Relaxed structures: R-3m Ba3As2O8(0001) on Cmcm BaPdS2(110)

4 cells of Ba3As2O8(0001) on 3 of BaPdS2(110), with [1-210] along [001]; the film is strained by −2.6% and −4.9% in the plane and +2.8% along its normal. The learned potential PET-MAD placed the film on the substrate, for up to three pairs of terminations. DFT then relaxed up to 6 Å on each side of the interface, with the rest of the substrate held and the rest of the film rigid, and the same atoms of each slab alone.

The interface (24 As, 60 Ba, 96 O, 24 Pd and 48 S atoms), relaxed in r2SCAN+rVV10:
252
Lattice="5.6048 0 0 0 18.9562 0 0 0 57.6" pbc="T T F"
S 4.204 4.353 7.219
S 4.204 10.671 7.219
S 4.204 16.99 7.219
Ba 4.206 1.13 7.429
Ba 4.206 7.449 7.429
Ba 4.206 13.768 7.429
S 1.404 6.271 8.25
S 1.404 12.589 8.25
S 1.404 18.908 8.25
Pd 0.011 4.503 9.095
Pd 2.798 4.508 9.1
Pd 0.011 10.822 9.095
Pd 2.798 10.827 9.1
Pd 0.011 17.14 9.095
Pd 2.798 17.145 9.1
S 4.206 2.796 9.968
S 4.206 9.114 9.968
S 4.206 15.433 9.968
S 1.402 4.587 11.047
S 1.402 10.906 11.047
S 1.402 17.225 11.047
Ba 1.404 1.384 11.151
Ba 1.404 7.703 11.151
Ba 1.404 14.021 11.151
S 4.204 0.945 12.946
Ba 4.204 4.122 12.856
S 4.204 7.264 12.946
Ba 4.204 10.44 12.856
S 4.204 13.582 12.946
Ba 4.204 16.759 12.856
S 1.401 2.681 14.049
S 1.401 8.999 14.049
S 1.401 15.318 14.049
Pd 0 0.95 14.855
Pd 2.802 0.95 14.855
Pd 0 7.269 14.855
Pd 2.802 7.269 14.855
Pd 0 13.588 14.855
Pd 2.802 13.588 14.855
S 4.204 5.538 15.662
S 4.204 11.857 15.662
S 4.204 18.176 15.662
S 1.401 0.955 16.764
S 1.401 7.274 16.764
S 1.401 13.592 16.764
Ba 1.401 4.097 16.855
Ba 1.401 10.416 16.855
Ba 1.401 16.735 16.855
Ba 4.204 0.487 18.576
Ba 4.204 6.806 18.576
Ba 4.204 13.125 18.576
S 4.204 3.629 18.666
S 4.204 9.948 18.666
S 4.204 16.267 18.666
S 1.401 5.365 19.769
S 1.401 11.684 19.769
S 1.401 18.003 19.769
Pd 0 3.634 20.575
Pd 2.802 3.634 20.575
Pd 0 9.953 20.575
Pd 2.802 9.953 20.575
Pd 0 16.272 20.575
Pd 2.802 16.272 20.575
S 4.204 1.904 21.382
S 4.204 8.223 21.382
S 4.204 14.541 21.382
S 1.401 3.639 22.485
S 1.401 9.958 22.485
S 1.401 16.277 22.485
Ba 1.401 0.463 22.575
Ba 1.401 6.781 22.575
Ba 1.401 13.1 22.575
S 4.259 12.588 24.223
Ba 4.188 3.216 24.346
Ba 4.226 9.44 24.279
Ba 4.196 15.784 24.285
S 4.284 6.274 24.428
S 4.105 18.913 24.395
S 1.417 14.446 25.438
S 1.3 1.678 25.516
S 1.48 8.036 25.485
Pd 2.862 12.668 26.121
Pd 0.027 12.668 26.162
Pd 5.479 0 26.312
Pd 2.685 18.924 26.289
Pd 0.077 6.348 26.393
Pd 2.896 6.342 26.4
S 4.226 10.92 27.07
S 4.07 17.182 27.248
S 4.297 4.64 27.306
S 1.499 12.779 27.913
Ba 1.355 9.71 28.025
S 1.278 0.163 28.175
S 1.492 6.453 28.236
Ba 1.2 15.955 28.338
Ba 3.951 1.895 28.692
Ba 1.082 3.897 30.22
Ba 3.873 7.948 30.342
Ba 3.872 17.685 30.523
Ba 0.891 12.79 30.698
O 2.44 15.296 30.828
O 5.16 15.259 30.833
O 2.467 1.101 30.926
O 5.316 1.129 30.874
O 3.853 3.474 30.893
O 2.358 10.403 30.873
O 1.023 8.09 30.951
O 5.249 10.396 31.02
O 1.045 17.706 31.034
O 3.759 12.908 31.113
O 2.528 5.806 31.231
O 5.213 5.792 31.163
As 1.072 0.369 31.539
As 3.784 14.526 31.53
As 1.036 9.632 31.601
As 3.877 4.944 31.729
O 1.08 3.514 33.034
O 3.89 8.149 33.094
Ba 3.762 11.21 33.131
Ba 1.02 16.05 33.138
O 3.857 17.773 33.081
O 1.042 0.416 33.226
Ba 3.873 1.847 33.164
Ba 1.037 6.599 33.237
O 1.077 12.997 33.172
O 3.808 14.729 33.209
O 1.133 9.703 33.29
O 3.919 4.773 33.394
As 1.061 3.428 34.721
As 3.857 8.157 34.784
As 1.038 12.913 34.849
As 3.844 17.658 34.765
O 2.421 2.626 35.331
O 5.306 2.624 35.326
O 5.213 16.849 35.33
O 2.467 16.853 35.317
O 3.846 0.249 35.425
O 1.057 4.978 35.398
O 2.486 7.379 35.382
O 5.22 7.383 35.406
O 3.85 9.73 35.387
O 2.411 12.109 35.403
O 5.252 12.109 35.356
O 1.03 14.477 35.465
Ba 1.046 0.256 35.961
Ba 3.848 4.995 35.961
Ba 1.046 9.734 35.961
Ba 3.848 14.473 35.961
Ba 3.847 1.831 37.665
Ba 1.045 6.57 37.665
Ba 3.847 11.309 37.665
Ba 1.045 16.048 37.665
O 1.046 1.86 38.229
O 3.849 6.599 38.229
O 1.046 11.338 38.229
O 3.849 16.077 38.229
O 2.43 4.178 38.265
O 5.266 4.177 38.264
O 2.464 8.916 38.264
O 5.232 8.917 38.265
O 2.43 13.656 38.265
O 5.266 13.655 38.264
O 2.464 18.394 38.264
O 5.232 18.396 38.265
As 1.046 3.416 38.873
As 3.848 8.155 38.873
As 1.046 12.894 38.873
As 3.848 17.633 38.873
O 3.847 1.843 40.326
O 1.044 6.582 40.326
O 3.847 11.321 40.326
O 1.044 16.06 40.326
Ba 1.044 0.254 40.446
Ba 3.847 4.993 40.446
Ba 1.044 9.732 40.446
Ba 3.847 14.471 40.446
O 1.044 3.402 40.568
O 3.847 8.142 40.568
O 1.044 12.88 40.568
O 3.847 17.62 40.568
As 3.847 1.831 42.021
As 1.045 6.57 42.021
As 3.847 11.309 42.021
As 1.045 16.048 42.021
O 2.461 1.071 42.628
O 5.232 1.068 42.627
O 2.429 5.807 42.627
O 5.263 5.81 42.628
O 2.461 10.549 42.628
O 5.232 10.546 42.627
O 2.429 15.285 42.627
O 5.263 15.288 42.628
O 3.848 3.387 42.662
O 1.046 8.126 42.662
O 3.848 12.865 42.662
O 1.046 17.604 42.662
Ba 1.046 3.416 43.228
Ba 3.848 8.155 43.228
Ba 1.046 12.894 43.228
Ba 3.848 17.633 43.228
Ba 1.045 0.251 44.933
Ba 3.847 4.99 44.933
Ba 1.045 9.729 44.933
Ba 3.847 14.468 44.933
O 3.849 0.28 45.497
O 2.464 2.598 45.532
O 5.232 2.599 45.532
O 1.046 5.019 45.497
O 2.43 7.338 45.532
O 5.266 7.337 45.532
O 3.849 9.759 45.497
O 2.464 12.076 45.532
O 5.232 12.077 45.532
O 1.046 14.498 45.497
O 2.43 16.816 45.532
O 5.266 16.815 45.532
As 3.849 1.835 46.125
As 1.046 6.574 46.125
As 3.849 11.313 46.125
As 1.046 16.052 46.125
O 1.041 0.263 47.559
O 3.844 5.002 47.559
O 1.041 9.741 47.559
O 3.844 14.48 47.559
Ba 1.046 3.411 47.73
Ba 3.848 8.15 47.73
Ba 1.046 12.889 47.73
Ba 3.848 17.628 47.73
O 3.846 1.811 47.816
O 1.044 6.55 47.816
O 3.846 11.289 47.816
O 1.044 16.028 47.816
As 1.043 0.249 49.255
As 3.845 4.988 49.255
As 1.043 9.727 49.255
As 3.845 14.466 49.255
O 1.043 1.807 49.892
O 2.485 4.2 49.87
O 5.206 4.197 49.867
O 3.846 6.546 49.892
O 2.403 8.936 49.867
O 5.287 8.939 49.87
O 1.043 11.285 49.892
O 2.485 13.678 49.87
O 5.206 13.675 49.867
O 3.846 16.024 49.892
O 2.403 18.414 49.867
O 5.287 18.418 49.87
Ba 3.85 1.806 50.367
Ba 1.048 6.545 50.367
Ba 3.85 11.284 50.367
Ba 1.048 16.023 50.367

The strained slab of R-3m Ba3As2O8(0001) alone (24 As, 36 Ba and 96 O atoms), relaxed in r2SCAN+rVV10:
156
Lattice="5.6048 0 0 0 18.9562 0 0 0 33.6" pbc="T T F"
Ba 1.053 3.455 6.901
Ba 3.856 8.195 6.901
Ba 1.052 12.933 6.901
Ba 3.855 17.672 6.901
O 3.848 3.457 7.325
O 1.046 8.196 7.326
O 3.849 12.935 7.324
O 1.047 17.674 7.324
O 2.413 1.062 7.367
O 5.297 1.068 7.37
O 2.495 5.808 7.371
O 5.216 5.8 7.366
O 2.413 10.54 7.364
O 5.297 10.546 7.373
O 2.495 15.286 7.371
O 5.216 15.279 7.367
As 1.051 0.271 7.976
As 3.855 5.01 7.976
As 1.052 9.749 7.976
As 3.854 14.488 7.976
O 1.055 3.451 9.439
O 3.861 8.19 9.438
O 1.057 12.929 9.438
O 3.856 17.667 9.438
Ba 3.853 1.861 9.515
Ba 1.048 6.6 9.515
Ba 3.849 11.34 9.515
Ba 1.05 16.079 9.515
O 1.054 0.237 9.669
O 3.86 4.978 9.669
O 1.061 9.717 9.67
O 3.858 14.454 9.669
As 1.052 3.43 11.13
As 3.855 8.17 11.13
As 1.052 12.909 11.13
As 3.854 17.647 11.13
O 3.854 0.259 11.741
O 2.422 2.64 11.716
O 5.287 2.64 11.714
O 1.052 4.998 11.741
O 2.485 7.379 11.713
O 5.224 7.379 11.717
O 3.854 9.737 11.741
O 2.421 12.119 11.717
O 5.286 12.118 11.713
O 1.051 14.476 11.741
O 2.484 16.857 11.714
O 5.224 16.858 11.716
Ba 1.052 0.259 12.312
Ba 3.855 4.998 12.312
Ba 1.052 9.737 12.312
Ba 3.855 14.476 12.312
Ba 3.854 1.833 14.016
Ba 1.052 6.572 14.016
Ba 3.854 11.311 14.016
Ba 1.052 16.05 14.016
O 1.053 1.863 14.58
O 2.437 4.181 14.616
O 5.273 4.18 14.615
O 3.856 6.602 14.58
O 2.47 8.919 14.615
O 5.239 8.92 14.616
O 1.053 11.341 14.58
O 2.437 13.659 14.616
O 5.273 13.658 14.615
O 3.856 16.08 14.58
O 2.47 18.397 14.615
O 5.239 18.398 14.616
As 1.052 3.418 15.223
As 3.855 8.157 15.223
As 1.052 12.896 15.223
As 3.855 17.635 15.223
O 3.853 1.845 16.677
O 1.051 6.584 16.677
O 3.853 11.323 16.677
O 1.051 16.062 16.677
Ba 1.051 0.256 16.797
Ba 3.853 4.995 16.797
Ba 1.051 9.734 16.797
Ba 3.853 14.473 16.797
O 1.051 3.405 16.919
O 3.853 8.144 16.919
O 1.051 12.883 16.919
O 3.853 17.622 16.919
As 3.854 1.833 18.372
As 1.051 6.572 18.372
As 3.854 11.312 18.372
As 1.051 16.051 18.372
O 2.468 1.073 18.979
O 5.239 1.07 18.978
O 3.855 3.39 19.013
O 2.436 5.809 18.978
O 5.27 5.812 18.979
O 1.052 8.129 19.013
O 5.239 10.548 18.978
O 2.468 10.551 18.979
O 3.855 12.868 19.013
O 2.436 15.287 18.978
O 5.27 15.29 18.979
O 1.052 17.607 19.013
Ba 1.052 3.418 19.579
Ba 3.855 8.157 19.579
Ba 1.052 12.896 19.579
Ba 3.855 17.635 19.579
Ba 1.052 0.254 21.284
Ba 3.854 4.993 21.284
Ba 1.052 9.732 21.284
Ba 3.854 14.471 21.284
O 3.856 0.283 21.848
O 1.053 5.022 21.848
O 3.856 9.761 21.848
O 1.053 14.5 21.848
O 2.47 2.6 21.883
O 5.239 2.601 21.883
O 2.437 7.34 21.883
O 5.273 7.339 21.883
O 2.47 12.078 21.883
O 5.239 12.079 21.883
O 2.437 16.818 21.883
O 5.273 16.817 21.883
As 3.855 1.837 22.476
As 1.053 6.576 22.476
As 3.855 11.315 22.476
As 1.053 16.054 22.476
O 1.048 0.265 23.91
O 3.85 5.004 23.91
O 1.048 9.743 23.91
O 3.85 14.482 23.91
Ba 1.052 3.413 24.081
Ba 3.855 8.152 24.081
Ba 1.052 12.891 24.081
Ba 3.855 17.63 24.081
O 3.853 1.813 24.167
O 1.05 6.553 24.167
O 3.853 11.292 24.167
O 1.05 16.031 24.167
As 1.05 0.251 25.606
As 3.852 4.99 25.606
As 1.05 9.729 25.606
As 3.852 14.469 25.606
O 1.05 1.81 26.243
O 2.491 4.203 26.221
O 5.212 4.199 26.218
O 3.852 6.549 26.243
O 2.41 8.938 26.218
O 5.294 8.942 26.221
O 1.05 11.288 26.243
O 2.491 13.681 26.221
O 5.212 13.677 26.218
O 3.852 16.027 26.243
O 2.41 18.416 26.218
O 5.294 18.42 26.221
Ba 3.857 1.808 26.718
Ba 1.055 6.548 26.718
Ba 3.857 11.286 26.718
Ba 1.055 16.026 26.718
